Relaxed surfaces of Ag2CdSiSe2S2 (C2)

Miller indices refer to the conventional cell with roughly a = 13.1 Å, b = 5.8 Å, c = 5.8 Å, beta = 115.6°. A slab's termination, or an adsorbate's site, needn't be the most stable one. Unless it was free, the lattice is the bulk crystal's, which may come from another functional.

A (110) slab (12 Ag, 6 Cd, 12 S, 12 Se and 6 Si atoms), relaxed in r2SCAN+rVV10 with the first 20 atoms held:
48
Lattice="7.0674 0 0 -2.6803 10.4372 0 0 0 29.6466" pbc="T T F"
Cd 3.658 1.433 12.282
Cd -1.216 6.652 12.282
Se 1.225 0.695 13.026
Se 3.419 5.914 13.026
Ag 0.291 3.152 13.384
Ag 2.485 8.371 13.384
Se 4.881 2.68 14.274
Se 0.007 7.898 14.274
Si 3.629 4.516 14.826
Si -1.245 9.734 14.826
S 1.634 3.967 15.344
S 3.828 9.185 15.344
Ag 4.932 0.594 15.912
Ag 0.058 5.813 15.912
S 2.497 0.238 16.419
S 4.69 5.457 16.419
Cd 1.41 2.378 17.364
Cd 3.603 7.597 17.364
Se 6.045 1.64 18.108
Se 1.171 6.859 18.108
Se 0.607 9.946 7.702
Se 5.833 4.688 7.806
Cd 5.456 0.541 8.42
Se 1.946 6.873 8.688
Ag 2.852 1.758 8.847
Ag 4.475 6.559 8.911
Se 0.27 1.811 9.421
Si 0.87 8.595 9.614
Si 6 3.717 9.749
S -1.138 8.18 10.219
S 3.995 3.171 10.446
Ag 2.414 5.194 10.586
Ag 4.39 9.985 10.971
S 1.919 9.651 11.204
S 0.014 4.601 11.382
Ag 5.374 4.21 18.487
Ag 0.054 9.297 18.534
Se 2.773 3.609 19.217
Se 4.611 8.848 19.454
Si 1.391 5.319 19.875
Si 6.162 0.441 20.04
S 4.035 0.086 20.429
Ag 4.833 6.401 20.504
S -0.477 4.736 20.594
Ag 1.976 1.712 20.71
Cd 1.915 8.263 20.912
S 2.51 6.06 21.564
S -0.063 1.065 21.786

A (11-1) slab (6 Ag, 3 Cd, 6 S, 6 Se and 3 Si atoms), relaxed in r2SCAN+rVV10 with the first 10 atoms held:
24
Lattice="7.0674 0 0 -2.6259 6.6403 0 0 0 26.106" pbc="T T F"
Ag -0.112 5.014 10.863
Ag 4.528 1.433 11.194
Se -0.061 2.418 11.405
S 3.185 2.409 13.079
Se -1.225 6.021 13.077
Si 1.19 1.659 13.166
Cd 3.41 4.977 13.164
Ag 4.762 1.655 14.858
S 0.129 2.272 14.912
Ag -0.291 4.714 15.188
Se 2.525 5.733 7.158
Ag 0.25 5.38 7.921
Se 3.819 2.71 8.896
Si 3.366 4.982 9.057
S -1.707 5.867 9.13
Cd 1.636 1.614 9.612
S 2.362 5.582 10.884
Se 2.237 5.647 15.404
Cd 1.729 1.46 16.663
S -1.657 5.725 17.088
Se 3.896 2.626 17.284
Si 3.395 4.886 17.271
Ag 0.344 5.283 18.25
S 2.538 5.506 19.035

A (31-1) slab (8 Ag, 4 Cd, 8 S, 8 Se and 4 Si atoms), relaxed in r2SCAN+rVV10 with the first 11 atoms held:
32
Lattice="7.1406 0 0 -0.0918 7.9883 0 0 0 27.2694" pbc="T T F"
Cd 5.691 2.087 11.364
Ag 2.105 3.781 11.395
Si 5.647 6.083 11.366
S 5.611 6.003 13.497
Se 1.989 0.335 13.772
S 1.784 3.842 13.886
Se 5.768 2.008 14.01
Ag 4.209 4.12 14.392
Si 0.823 2.098 14.652
Cd 0.776 6.09 14.65
Ag 4.33 7.784 14.681
Se 4.284 0.271 6.961
Se 1.161 1.98 7.065
S 4.174 3.792 7.087
Si 3.223 2.076 7.986
Ag 6.459 3.473 7.984
Ag 6.548 0.498 8.203
Cd 3.803 6.011 8.191
S 3.376 2.036 10.137
Se 6.816 4.335 10.458
S 6.628 7.823 10.603
Se 3.446 6.024 10.776
Ag 1.997 0.211 11.096
S 0.764 2.011 16.789
Se 4.251 4.44 17.086
S 4.117 7.887 17.212
Se 1.042 6.076 17.282
Cd 3.201 2.143 17.378
Ag 6.496 7.948 17.408
Ag 6.689 4.023 17.491
Si 3.155 6.198 18.264
S 3.18 6.173 20.222

A (20-1) slab (12 Ag, 6 Cd, 12 S, 12 Se and 6 Si atoms), relaxed in r2SCAN+rVV10 with the first 18 atoms held:
48
Lattice="7.1406 0 0 2.6907 10.3585 0 0 0 29.605" pbc="T T F"
Cd 3.749 1.507 12.268
Cd 8.664 6.687 12.268
S 1.443 2.307 13.104
S 6.359 7.486 13.104
Ag 0.162 0.179 13.319
Ag 5.078 5.358 13.319
Se 4.87 0.338 14.364
Se 2.645 5.518 14.364
Si 1.479 3.597 14.803
Si 6.395 8.776 14.803
Se 6.424 4.073 15.241
Se 4.199 9.253 15.241
Ag 4.865 2.199 16.286
Ag 2.64 7.378 16.286
S 2.44 2.735 16.501
S 7.355 7.914 16.501
Cd 1.432 0.512 17.337
Cd 6.348 5.691 17.337
S 8.464 8.72 7.82
S 3.792 3.326 7.988
Cd 3.343 7.65 8.564
Se 6.843 1.437 8.816
Ag 7.795 6.573 8.782
Ag 2.218 1.691 8.942
Se 5.242 6.273 9.338
Si 8.577 9.952 9.622
Si 3.933 4.358 9.726
Se 6.377 10.233 10.202
Se 1.739 4.927 10.349
Ag 7.287 2.757 10.983
Ag 4.898 8.25 11.187
S 2.47 8.961 11.273
S 4.908 3.636 11.493
S 4.012 6.343 18.152
S 6.254 1.283 18.274
Ag 7.705 9.433 18.519
Ag 3.252 3.909 18.597
Se 7.749 4.472 19.203
Se 5.127 9.559 19.366
Si 6.453 2.706 19.898
Si 4.015 7.529 19.934
Se 8.888 7.882 20.36
Ag 2.753 1.559 20.483
Se 4.493 3.335 20.783
Ag 6.723 6.109 20.796
Cd 9.726 10.125 21.027
S 7.599 2.012 21.584
S 4.775 7.025 21.77

A (20-1) slab (16 Ag, 8 Cd, 16 S, 16 Se and 8 Si atoms), relaxed in r2SCAN+rVV10 with the first 18 atoms held:
64
Lattice="7.1406 0 0 2.6907 10.3585 0 0 0 34.6734" pbc="T T F"
Si 1.479 3.597 14.803
Si 6.395 8.776 14.803
Se 6.424 4.073 15.241
Se 4.199 9.253 15.241
Ag 4.865 2.199 16.286
Ag 2.64 7.378 16.286
S 2.44 2.735 16.501
S 7.355 7.914 16.501
Cd 1.432 0.512 17.337
Cd 6.348 5.691 17.337
S 6.267 1.311 18.172
S 4.042 6.491 18.172
Ag 2.761 4.363 18.388
Ag 7.677 9.542 18.388
Se 7.469 4.522 19.432
Se 5.244 9.702 19.432
Si 6.303 2.601 19.871
Si 4.078 7.781 19.871
S 8.251 8.702 7.897
S 3.496 3.113 8.048
Cd 3.153 7.671 8.727
Se 6.693 1.445 8.835
Se 5.04 6.048 8.859
Ag 7.602 6.609 9.022
Ag 2.059 1.419 9.117
Si 3.752 4.254 9.696
Si 8.441 9.961 9.653
Se 6.301 10.153 10.44
Se 1.674 4.971 10.499
Ag 5.391 7.696 10.849
Ag 7.269 2.746 10.998
S 2.59 8.935 11.128
S 4.86 3.627 11.431
Cd 3.757 1.558 12.414
Cd 8.781 6.837 12.399
S 1.417 2.272 13.132
Ag 0.211 0.025 13.17
Ag 5.081 5.311 13.238
S 6.403 7.425 13.151
Se 4.967 0.284 14.384
Se 2.714 5.495 14.419
Se 8.983 8.136 20.237
Se 4.09 3.03 20.289
Ag 2.572 1.169 21.439
Ag 7.434 6.296 21.444
S 7.255 1.686 21.55
S 5.038 6.991 21.608
Cd 8.772 9.874 22.193
Cd 4.015 4.753 22.307
S 1.69 5.285 23.249
S 3.888 0.231 23.374
Ag 0.913 2.841 23.677
Ag 5.29 8.41 23.785
Se 5.404 3.463 24.174
Se 2.679 8.578 24.266
Si 4.142 1.71 24.95
Si 1.704 6.542 24.988
Ag 0.508 0.464 25.483
Se 6.587 6.861 25.505
Ag 4.412 5.083 25.793
Se 2.18 2.3 25.863
Cd 7.43 9.136 26.089
S 5.335 1.031 26.604
S 2.542 6.109 26.807

A (111) slab (8 Ag, 4 Cd, 8 S, 8 Se and 4 Si atoms), relaxed in r2SCAN+rVV10 with the first 11 atoms held:
32
Lattice="7.0674 0 0 -0.0544 7.9886 0 0 0 27.388" pbc="T T F"
Ag 2.917 7.973 12.553
Si 6.31 1.954 12.799
Ag 2.738 3.645 12.811
Cd 6.284 5.946 12.797
S 0.303 3.694 13.429
Se 0.493 0.186 13.541
S 4.314 1.86 13.548
Se 3.851 5.849 13.84
Ag 0.723 3.946 15.873
Cd 4.09 1.919 16.117
Si 4.062 5.916 16.119
Se 1.289 5.973 7.075
Si 1.511 6.014 9.163
Ag 5.189 4.209 9.763
Ag 4.944 7.451 9.821
Cd 1.539 1.961 9.942
S 2.595 7.732 10.042
Se 2.712 4.221 10.172
S 6.748 5.961 10.316
Se 6.078 1.86 10.519
Ag 0.435 7.701 16.14
S 2.043 5.864 16.801
S 5.1 7.641 16.834
Se 5.301 4.167 16.923
Se 1.653 1.846 17.167
Ag 4.99 0.359 19.239
Cd 2.281 5.829 19.301
Ag 4.908 3.299 19.382
Si 1.587 1.901 19.467
S 6.704 1.841 20.257
S 2.625 3.586 20.339
Se 2.707 0.113 20.473

A (001) slab (12 Ag, 6 Cd, 12 S, 12 Se and 6 Si atoms), relaxed in r2SCAN+rVV10 with the first 22 atoms held:
48
Lattice="7.0674 0 0 2.5715 10.3386 0 0 0 29.7921" pbc="T T F"
Se 6.952 1.266 11.469
Se 4.704 6.435 11.469
Cd 1.107 3.452 12.331
Cd 5.927 8.621 12.331
Se 3.54 2.856 13.192
Se 8.359 8.025 13.192
Ag 6.901 0.037 13.819
Ag 4.653 5.206 13.819
S 7.088 4.772 14.262
S 4.84 9.941 14.262
Si 3.329 1.341 14.896
Si 8.149 6.511 14.896
S 5.324 0.932 15.53
S 3.076 6.101 15.53
Ag 6.668 3.009 15.973
Ag 4.42 8.178 15.973
Se 2.078 2.22 16.6
Se 6.897 7.389 16.6
Cd 3.301 4.406 17.461
Cd 8.12 9.575 17.461
Se 5.734 3.81 18.323
Se 3.486 8.979 18.323
Se 1.261 1.781 7.864
Se 6.329 6.622 7.854
Cd 4.239 7.748 8.561
S 4.986 3.708 9.022
Ag 6.977 8.82 9.046
S 2.407 9.178 9.047
Ag 2.531 3.615 9.147
Si 1.079 0.571 9.655
Si 5.991 5.348 9.797
S 8.024 5.132 10.437
S 5.62 10.31 10.413
Ag 4.478 2.063 10.813
Ag 2.192 7.315 10.79
Ag 1.819 1.064 19.001
Ag 6.975 6.149 18.975
S 4.341 0.56 19.283
S 2.37 5.743 19.424
Si 5.529 2.196 20.004
Si 3.316 7.595 20.137
Ag 1.93 3.582 20.584
S 5.447 7.369 20.632
Ag 7.505 9.076 20.769
S 7.394 1.765 20.85
Cd 4.993 5.134 21.294
Se 4.249 2.85 21.829
Se 2.366 8.14 22.039
